Relaxed surfaces of Ti2O28Ba25Cs2 (P4mm)

Miller indices refer to the conventional cell with roughly a = 5.5 Å, c = 44.2 Å. A slab's termination, or an adsorbate's site, needn't be the most stable one. Unless it was free, the lattice is the bulk crystal's, which may come from another functional.

A (001) slab (25 Ba, 2 Cs, 28 O and 2 Ti atoms, net moment 0.1 μB), relaxed in r2SCAN+rVV10 with the first 41 atoms held:
57
Lattice="5.5327 0 0 0 5.5327 0 0 0 57.5426" pbc="T T F"
Ba 0 0 14.941
Ba 2.766 2.766 14.939
O 2.766 0 15.005
O 0 2.766 15.005
O 0 0 17.721
Ba 2.766 0 17.693
Ba 0 2.766 17.693
O 2.766 2.766 17.725
Ba 0 0 20.445
Ba 2.766 2.766 20.445
O 2.766 0 20.498
O 0 2.766 20.498
Ba 2.766 0 23.199
Ba 0 2.766 23.199
O 2.766 2.766 23.23
O 0 0 23.258
Ba 2.766 2.766 25.948
Ba 0 0 25.952
O 2.766 0 26.013
O 0 2.766 26.013
Ba 2.766 0 28.701
Ba 0 2.766 28.701
O 2.766 2.766 28.715
O 0 0 28.807
Ba 2.766 2.766 31.447
Ba 0 0 31.458
O 2.766 0 31.549
O 0 2.766 31.549
O 2.766 2.766 34.147
Ba 2.766 0 34.208
Ba 0 2.766 34.208
O 0 0 34.409
Ba 2.766 2.766 36.95
Ba 0 0 36.977
O 2.766 0 37.141
O 0 2.766 37.141
O 2.766 2.766 39.45
Ba 2.766 0 39.757
Ba 0 2.766 39.757
O 0 0 40.293
Ba 0 0 42.737
O 0 0 8.248
Ba 2.766 0 8.24
Ba 0 2.766 8.24
O 2.766 2.766 8.249
Ti 0 0 10.191
O 1.383 1.383 10.205
O 4.15 1.383 10.205
Ti 2.766 2.766 10.19
O 1.383 4.15 10.205
O 4.15 4.15 10.205
O 0 0 12.234
Ba 2.766 0 12.174
Ba 0 2.766 12.174
O 2.766 2.766 12.234
Cs 2.766 2.766 45.863
Cs 0 0 49.632

A (100) slab (50 Ba, 4 Cs, 56 O and 4 Ti atoms, net moment 1 μB), relaxed in r2SCAN+rVV10 with the first 57 atoms held:
114
Lattice="5.5327 0 0 0 44.3787 0 0 0 26.0665" pbc="T T F"
Ti 2.766 0.008 10.956
Ba 0 1.996 10.956
O 2.766 2.068 10.956
O 0 4.827 10.956
Ba 2.766 4.761 10.956
Ba 0 7.515 10.956
O 2.766 7.548 10.956
O 0 10.32 10.956
Ba 2.766 10.268 10.956
Ba 0 13.021 10.956
O 2.766 13.052 10.956
O 0 15.835 10.956
Ba 2.766 15.77 10.956
Ba 0 18.524 10.956
O 2.766 18.538 10.956
Ba 2.766 21.269 10.956
O 0 21.371 10.956
Ba 0 24.03 10.956
O 2.766 23.969 10.956
Ba 2.766 26.772 10.956
O 0 26.963 10.956
O 2.766 29.272 10.956
Ba 0 29.579 10.956
Cs 2.766 35.682 10.956
Ba 0 42.448 10.956
O 2.766 42.483 10.956
O 1.379 0.027 12.344
O 4.154 0.027 12.344
Ti 0 0.024 13.723
O 0 2.042 13.723
Ba 2.766 1.996 13.723
Ba 0 4.763 13.723
O 2.766 4.827 13.723
O 0 7.544 13.723
Ba 2.766 7.515 13.723
Ba 0 10.268 13.723
O 2.766 10.32 13.723
Ba 2.766 13.021 13.723
O 0 13.081 13.723
Ba 0 15.774 13.723
O 2.766 15.835 13.723
Ba 2.766 18.524 13.723
O 0 18.629 13.723
Ba 0 21.28 13.723
O 2.766 21.371 13.723
Ba 2.766 24.03 13.723
O 0 24.232 13.723
Ba 0 26.799 13.723
O 2.766 26.963 13.723
Ba 2.766 29.579 13.723
O 0 30.115 13.723
Ba 0 32.559 13.723
Cs 0 39.175 13.723
O 0 42.391 13.723
Ba 2.766 42.448 13.723
O 1.379 0.027 15.102
O 4.154 0.027 15.102
Cs 0 37.937 7.282
O 0 43.028 7.295
Ba 0 32.074 7.528
O 0 1.915 7.688
Ba 2.766 2.213 8.132
Ti 0 0.147 8.221
Ba 0 4.943 8.229
Ba 2.766 13.066 8.249
Ba 0 15.793 8.243
Ba 2.766 18.52 8.233
Ba 0 21.248 8.234
Ba 2.766 23.984 8.245
Ba 0 26.729 8.212
O 2.766 4.674 8.306
O 0 7.448 8.297
Ba 2.766 7.625 8.261
O 2.766 10.237 8.328
Ba 0 10.347 8.256
O 0 13.026 8.34
O 2.766 15.794 8.348
O 2.766 26.885 8.334
Ba 2.766 42.265 8.252
O 0 18.603 8.364
O 2.766 21.348 8.351
O 0 24.2 8.372
Ba 2.766 29.411 8.397
O 0 29.875 8.369
O 1.432 0 9.353
O 4.101 0 9.353
O 0 5.09 16.239
O 2.766 29.251 16.186
O 2.766 2.326 16.297
O 2.766 7.847 16.262
O 0 10.56 16.271
O 2.766 13.276 16.285
O 0 16.012 16.289
O 2.766 18.691 16.293
O 0 21.486 16.293
O 2.766 24.042 16.28
O 0 27.007 16.289
O 2.766 42.338 16.283
Ba 0 13.057 16.443
Ba 2.766 15.813 16.445
Ba 0 18.556 16.441
Ba 2.766 21.309 16.449
Ba 0 24.041 16.446
Ba 2.766 4.671 16.49
Ba 0 7.512 16.455
Ba 2.766 10.302 16.451
Ba 2.766 26.791 16.451
Ba 0 29.502 16.467
Ba 0 1.85 16.716
Ti 2.766 44.224 16.702
Ba 0 42.542 16.77
Cs 2.766 35.199 16.854
O 1.372 44.36 17.794
O 4.161 44.36 17.794

A (103) slab (50 Ba, 4 Cs, 56 O and 4 Ti atoms, net moment 0.2 μB), relaxed in r2SCAN+rVV10 with the first 43 atoms held:
114
Lattice="5.5327 0 0 0 47.3811 0 0 0 26.4829" pbc="T T F"
Cs 2.766 32.452 11.311
Ba 2.766 17.014 11.444
O 0 17.11 11.48
Ba 0 2.193 11.808
O 2.766 2.224 11.82
Ba 2.766 25.767 11.765
Ti 0 41.589 11.775
O 0 26.269 11.952
Ba 0 10.898 12.11
O 2.766 10.955 12.132
O 2.766 19.543 12.39
Ba 0 19.6 12.412
Ba 2.766 43.436 12.466
O 0 43.479 12.482
O 0 4.821 12.791
Ba 2.766 4.772 12.773
Ba 0 28.558 12.808
Ba 2.766 13.474 13.074
O 0 13.573 13.111
O 1.379 41.108 13.068
O 4.154 41.108 13.068
Ba 2.766 22.168 13.372
O 0 22.347 13.439
Ba 0 46.028 13.435
O 2.766 46.088 13.458
Ba 0 7.351 13.737
O 2.766 7.38 13.748
Ba 0 38.789 13.681
O 2.766 38.822 13.694
Ba 0 16.055 14.039
O 2.766 16.141 14.071
O 2.766 24.51 14.248
Ba 2.766 1.224 14.399
O 0 1.251 14.409
Ba 0 24.798 14.356
Ti 2.766 40.605 14.361
Ba 2.766 9.926 14.7
O 0 9.986 14.723
Ba 2.766 18.631 15.003
O 0 18.82 15.073
Cs 0 34.754 15.126
Ba 0 42.467 15.057
O 2.766 42.535 15.082
O 2.766 41.614 7.873
Ba 0 0.997 8.184
Ba 2.766 24.343 8.274
O 2.766 1.033 8.52
Ba 0 9.604 8.547
Cs 0 35.811 8.465
Ba 0 40.686 8.452
O 0 24.547 8.646
O 2.766 9.664 8.816
Ba 0 18.147 8.974
Ba 2.766 3.417 9.166
O 2.766 18.273 9.18
Ba 0 26.851 9.244
O 2.766 26.422 9.335
Ti 2.766 42.671 9.288
O 0 3.185 9.35
O 2.766 44.509 9.373
Ba 2.766 12.019 9.505
O 0 11.903 9.696
Ba 2.766 20.552 9.914
Ba 0 44.599 9.91
O 0 20.457 9.957
Ba 0 5.753 10.297
O 1.327 42.212 10.294
O 4.206 42.212 10.294
O 0 47.055 10.408
O 2.766 5.702 10.467
Ba 0 14.396 10.6
Ba 0 23.068 10.661
O 2.766 23.357 10.655
Ba 2.766 47.182 10.65
O 0 8.398 10.755
O 2.766 14.386 10.78
O 0 39.927 10.855
Ba 2.766 8.365 10.987
Ba 2.766 39.487 11.327
O 0 37.2 15.526
O 1.37 40.158 15.53
O 4.163 40.158 15.53
Ba 0 3.804 15.555
O 2.766 3.804 15.748
O 0 45.218 15.694
O 2.766 21.506 15.798
Ba 0 12.506 15.861
Ba 0 21.269 15.946
O 2.766 12.397 16.017
Ba 2.766 45.022 15.981
O 0 6.496 16.05
Ba 2.766 6.433 16.248
Ba 2.766 37.852 16.359
O 0 15.373 16.516
Ba 2.766 15.124 16.564
Ba 2.766 23.805 16.664
O 2.766 0.282 16.845
O 0 23.917 16.905
Ba 0 0.145 16.979
Cs 2.766 29.067 17.061
O 2.766 8.987 17.182
Ti 0 39.818 17.159
Ba 0 8.874 17.271
O 2.766 17.477 17.26
Ba 0 17.58 17.524
O 0 41.609 17.588
O 0 2.521 17.722
Ba 2.766 41.222 17.913
Ba 2.766 2.549 17.955
O 0 11.244 18.013
O 1.4 39.154 18.026
O 4.133 39.154 18.026
Ba 2.766 11.262 18.261
Ba 0 25.059 18.948

A (103) slab (50 Ba, 4 Cs, 56 O and 4 Ti atoms, net moment 0.3 μB), relaxed in r2SCAN+rVV10 with the first 43 atoms held:
114
Lattice="5.5327 0 0 0 47.3811 0 0 0 26.4829" pbc="T T F"
Cs 2.766 32.452 11.311
Ba 2.766 17.014 11.444
O 0 17.11 11.48
Ba 0 2.193 11.808
O 2.766 2.224 11.82
Ba 2.766 25.767 11.765
Ti 0 41.589 11.775
O 0 26.269 11.952
Ba 0 10.898 12.11
O 2.766 10.955 12.132
O 2.766 19.543 12.39
Ba 0 19.6 12.412
Ba 2.766 43.436 12.466
O 0 43.479 12.482
O 0 4.821 12.791
Ba 2.766 4.772 12.773
Ba 0 28.558 12.808
Ba 2.766 13.474 13.074
O 0 13.573 13.111
O 1.379 41.108 13.068
O 4.154 41.108 13.068
Ba 2.766 22.168 13.372
O 0 22.347 13.439
Ba 0 46.028 13.435
O 2.766 46.088 13.458
Ba 0 7.351 13.737
O 2.766 7.38 13.748
Ba 0 38.789 13.681
O 2.766 38.822 13.694
Ba 0 16.055 14.039
O 2.766 16.141 14.071
O 2.766 24.51 14.248
Ba 2.766 1.224 14.399
O 0 1.251 14.409
Ba 0 24.798 14.356
Ti 2.766 40.605 14.361
Ba 2.766 9.926 14.7
O 0 9.986 14.723
Ba 2.766 18.631 15.003
O 0 18.82 15.073
Cs 0 34.754 15.126
Ba 0 42.467 15.057
O 2.766 42.535 15.082
O 2.766 41.618 7.871
Ba 0 0.997 8.184
Ba 2.766 24.337 8.274
O 2.766 1.033 8.521
Ba 0 9.603 8.546
Cs 0 35.818 8.49
Ba 0 40.685 8.453
O 0 24.54 8.646
O 2.766 9.665 8.817
Ba 0 18.145 8.972
Ba 2.766 3.418 9.164
O 2.766 18.271 9.181
Ba 0 26.847 9.242
O 2.766 26.415 9.333
Ti 2.766 42.671 9.288
O 0 3.184 9.352
O 2.766 44.509 9.372
Ba 2.766 12.02 9.504
O 0 11.903 9.697
Ba 2.766 20.551 9.911
Ba 0 44.599 9.909
O 0 20.455 9.959
Ba 0 5.753 10.296
O 1.327 42.211 10.294
O 4.206 42.211 10.294
O 0 47.053 10.409
O 2.766 5.702 10.468
Ba 0 14.396 10.598
Ba 0 23.065 10.66
O 2.766 23.352 10.66
Ba 2.766 47.182 10.651
O 0 8.398 10.756
O 2.766 14.386 10.781
O 0 39.927 10.855
Ba 2.766 8.365 10.986
Ba 2.766 39.487 11.328
O 0 37.202 15.527
O 1.37 40.159 15.53
O 4.163 40.159 15.53
Ba 0 3.804 15.555
O 2.766 3.804 15.749
O 0 45.218 15.694
O 2.766 21.5 15.802
Ba 0 12.504 15.86
Ba 0 21.27 15.938
O 2.766 12.399 16.019
Ba 2.766 45.022 15.98
O 0 6.497 16.051
Ba 2.766 6.433 16.248
Ba 2.766 37.854 16.358
O 0 15.374 16.517
Ba 2.766 15.123 16.563
Ba 2.766 23.8 16.67
O 2.766 0.283 16.846
O 0 23.932 16.899
Ba 0 0.146 16.979
Cs 2.766 29.189 16.964
O 2.766 8.988 17.183
Ti 0 39.818 17.16
Ba 0 8.874 17.271
O 2.766 17.478 17.264
Ba 0 17.578 17.523
O 0 41.609 17.588
O 0 2.521 17.722
Ba 2.766 41.223 17.913
Ba 2.766 2.549 17.956
O 0 11.245 18.014
O 1.4 39.154 18.027
O 4.133 39.154 18.027
Ba 2.766 11.262 18.261
Ba 0 25.185 18.876

A (103) slab (50 Ba, 4 Cs, 56 O and 4 Ti atoms, net moment 0.8 μB), relaxed in r2SCAN+rVV10 with the first 42 atoms held:
114
Lattice="5.5327 0 0 0 47.3811 0 0 0 26.485" pbc="T T F"
O 0 41.643 11.375
Ba 2.766 41.696 11.395
O 0 10.314 11.471
Ba 2.766 10.258 11.45
Cs 2.766 34.39 11.616
Ba 2.766 18.952 11.749
O 0 19.048 11.785
Ba 0 4.132 12.113
O 2.766 4.162 12.124
Ba 2.766 27.705 12.069
Ti 0 43.527 12.08
O 0 28.207 12.257
Ba 0 12.836 12.415
O 2.766 12.894 12.436
Ba 0 21.538 12.716
O 2.766 21.481 12.695
O 0 45.417 12.786
Ba 2.766 45.375 12.771
Ba 2.766 6.71 13.077
O 0 6.759 13.095
Ba 0 30.496 13.113
Ba 2.766 15.412 13.378
O 0 15.511 13.415
O 1.379 43.047 13.372
O 4.154 43.047 13.372
Ba 0 0.585 13.74
Ba 2.766 24.106 13.677
O 0 24.285 13.743
O 2.766 0.645 13.762
Ba 0 9.289 14.042
Ba 0 40.727 13.986
O 2.766 40.76 13.998
O 2.766 9.318 14.052
Ba 0 17.994 14.344
O 2.766 18.079 14.376
O 2.766 26.448 14.552
O 0 3.189 14.714
Ba 2.766 3.163 14.704
Ba 0 26.736 14.66
Ti 2.766 42.543 14.665
O 0 11.924 15.027
Ba 2.766 11.864 15.005
Ba 2.766 17.699 8.18
O 1.371 44.986 8.34
O 4.161 44.986 8.34
O 0 17.744 8.466
Ba 0 42.993 8.535
Ba 0 2.743 8.596
Ba 2.766 26.264 8.57
O 2.766 2.884 8.824
O 0 26.518 8.912
Ba 0 11.352 9.004
O 2.766 42.529 9.018
O 2.766 11.501 9.161
Ba 0 20.068 9.2
O 2.766 20.01 9.302
Ti 2.766 44.55 9.345
Ba 0 28.789 9.528
Ba 2.766 5.167 9.563
Cs 0 39.554 9.616
O 0 5.155 9.683
O 2.766 28.346 9.661
Ba 2.766 13.8 9.904
O 0 13.643 9.954
Ba 0 46.291 10.027
Ba 2.766 22.45 10.23
O 2.766 16.586 10.38
O 0 22.563 10.434
O 2.766 46.335 10.461
Ba 0 7.584 10.594
Ba 0 16.381 10.582
O 2.766 7.684 10.819
O 0 1.76 10.889
O 2.766 25.218 10.93
O 1.37 43.961 10.938
O 4.162 43.961 10.938
Ba 2.766 1.472 10.951
Ba 0 25.065 11.005
Ba 0 44.502 15.265
Ba 2.766 20.578 15.477
O 2.766 14.589 15.683
O 0 20.7 15.701
O 2.766 44.198 15.735
Ba 0 5.714 15.853
Ba 0 14.497 15.859
O 2.766 5.601 16.113
O 2.766 23.44 16.121
O 1.427 41.841 16.138
O 4.106 41.841 16.138
O 0 46.929 16.061
Ba 2.766 47.089 16.215
Ba 0 23.206 16.286
Ba 2.766 39.449 16.301
Ba 2.766 8.336 16.543
O 0 8.556 16.531
O 0 17.108 16.813
Ba 2.766 16.95 16.913
Ba 2.766 25.749 16.969
Ba 0 2.075 17.249
O 2.766 2.111 17.165
O 0 25.877 17.225
O 0 39.565 17.159
Ti 0 41.369 17.169
O 2.766 10.691 17.293
Cs 2.766 31.018 17.421
Ba 0 10.771 17.493
O 2.766 19.327 17.631
Ba 0 19.373 17.911
O 0 4.391 18.017
Ba 2.766 43.149 18.104
Ba 2.766 4.435 18.282
O 0 42.368 18.649
Ba 0 27.018 19.265
Cs 0 39.696 20.259

A (112) slab (75 Ba, 6 Cs, 84 O and 6 Ti atoms, net moment 3 μB), relaxed in r2SCAN+rVV10 with the first 99 atoms held:
171
Lattice="7.8244 0 0 0 45.0632 0 0 0 31.4298" pbc="T T F"
O 0 10.816 12.718
O 3.912 10.844 12.723
Ba 1.956 21.967 12.698
Ba 5.868 21.967 12.698
Ba 1.956 44.652 12.725
Ba 5.868 44.652 12.725
Cs 3.912 33.781 12.794
O 1.956 2.376 13.216
O 5.868 2.376 13.216
Ba 0 13.493 13.19
Ba 3.912 13.497 13.191
O 1.956 24.855 13.207
O 5.868 24.855 13.207
Cs 0 37.221 13.401
Ba 1.956 5.023 13.683
Ba 5.868 5.023 13.683
O 0 16.218 13.67
O 3.912 16.309 13.686
Ba 1.956 27.432 13.661
Ba 5.868 27.432 13.661
O 0 40.389 13.959
O 3.912 40.48 13.975
Ba 0 18.908 14.145
Ba 3.912 18.919 14.147
O 1.956 7.786 14.17
O 5.868 7.786 14.17
Ti 0 42.369 14.309
O 1.95 42.372 14.309
Ti 3.912 42.354 14.306
O 5.874 42.372 14.309
Ba 1.956 10.446 14.639
Ba 5.868 10.446 14.639
O 0 21.567 14.614
O 3.912 21.826 14.659
O 0 44.357 14.659
O 3.912 44.383 14.664
Ba 0 1.974 15.131
Ba 3.912 1.972 15.131
O 1.956 13.217 15.128
O 5.868 13.217 15.128
Ba 0 24.327 15.1
Ba 3.912 24.354 15.105
O 0 26.789 15.534
O 0 4.712 15.614
O 3.912 4.716 15.615
Ba 1.956 15.865 15.594
Ba 5.868 15.865 15.594
O 3.912 27.62 15.681
Ba 1.956 40.105 15.896
Ba 5.868 40.105 15.896
Ba 0 7.394 16.087
Ba 3.912 7.395 16.087
O 1.956 18.669 16.089
O 5.868 18.669 16.089
Ba 3.912 30.027 16.105
O 0 42.034 16.23
O 3.912 42.032 16.241
O 3.912 10.137 16.571
O 0 10.165 16.576
Ba 1.956 21.288 16.55
Ba 5.868 21.288 16.55
Cs 0 33.102 16.647
Ba 1.956 43.972 16.577
Ba 5.868 43.972 16.577
Ba 0 12.817 17.043
Ba 3.912 12.814 17.043
O 1.956 1.697 17.069
O 5.868 1.697 17.069
O 1.956 24.176 17.06
O 5.868 24.176 17.06
Cs 3.912 36.542 17.254
Ba 1.956 4.344 17.536
Ba 5.868 4.344 17.536
O 3.912 15.539 17.523
O 0 15.629 17.539
Ba 1.956 26.753 17.514
Ba 5.868 26.753 17.514
O 3.912 39.709 17.812
O 0 39.8 17.828
O 1.956 7.107 18.023
O 5.868 7.107 18.023
Ba 0 18.24 17.999
Ba 3.912 18.229 17.997
Ti 0 41.675 18.159
O 1.962 41.693 18.162
Ti 3.912 41.69 18.161
O 5.862 41.693 18.162
Ba 1.956 9.766 18.492
Ba 5.868 9.766 18.492
O 3.912 20.888 18.466
O 0 21.146 18.512
O 0 43.704 18.516
O 3.912 43.678 18.512
Ba 0 1.293 18.984
Ba 3.912 1.294 18.984
O 1.956 12.538 18.98
O 5.868 12.538 18.98
Ba 3.912 23.648 18.953
Ba 0 23.675 18.958
Ba 1.95 41.76 8.15
Ba 5.874 41.76 8.15
O 0 43.611 8.39
O 3.912 43.564 8.399
Ba 1.95 0.513 8.864
Ba 5.875 0.513 8.864
Cs 3.912 38.004 9.139
O 1.958 2.986 9.668
O 5.867 2.986 9.668
Ba 1.957 5.504 9.772
Ba 5.867 5.504 9.772
O 3.912 41.21 9.865
O 0 41.313 9.869
Ti 0 43.193 10.313
Ti 3.912 43.199 10.313
O 1.962 43.187 10.358
O 5.863 43.187 10.358
O 0 0.092 10.668
O 3.912 0.068 10.658
O 1.959 8.73 10.706
O 5.865 8.73 10.706
Ba 1.955 11.095 10.954
Ba 5.869 11.095 10.954
Ba 0 2.665 11.325
Ba 3.912 2.659 11.322
O 0 5.369 11.417
O 3.912 5.363 11.426
O 1.961 14.12 11.668
O 5.863 14.12 11.668
Ba 1.953 16.503 11.904
Ba 5.871 16.503 11.904
Ba 1.959 40.869 12.01
Ba 5.866 40.869 12.01
Ba 0 8.058 12.149
Ba 3.912 8.057 12.151
Ba 0 30.838 12.226
O 0 42.749 12.305
O 3.912 42.752 12.294
O 1.971 19.516 12.608
O 5.853 19.516 12.608
O 0 28.729 12.713
O 0 3.804 19.077
O 3.912 4.289 19.217
O 3.912 26.109 19.304
Ba 1.939 15.214 19.511
Ba 5.885 15.214 19.511
O 0 27.014 19.475
Ba 3.912 6.708 19.746
Ba 0 29.376 19.722
Ba 0 6.738 19.785
O 0 9.109 20.018
O 3.912 9.853 20.144
O 1.896 17.92 20.172
O 5.928 17.92 20.172
Ba 1.958 20.585 20.37
Ba 5.866 20.585 20.37
Ba 0 12.158 20.719
Ba 3.912 12.201 20.72
O 0 14.511 21.02
Cs 3.912 32.026 20.962
O 3.912 15.225 21.112
O 2.067 23.348 21.07
O 5.757 23.348 21.07
Ba 1.982 26.09 21.338
Ba 5.843 26.09 21.338
Ba 3.912 17.559 21.82
Ba 0 17.722 21.848
O 0 20.2 21.951
O 3.912 20.391 22.026
O 0 25.311 22.31
Ba 3.912 22.629 22.736
Ba 0 22.927 22.669
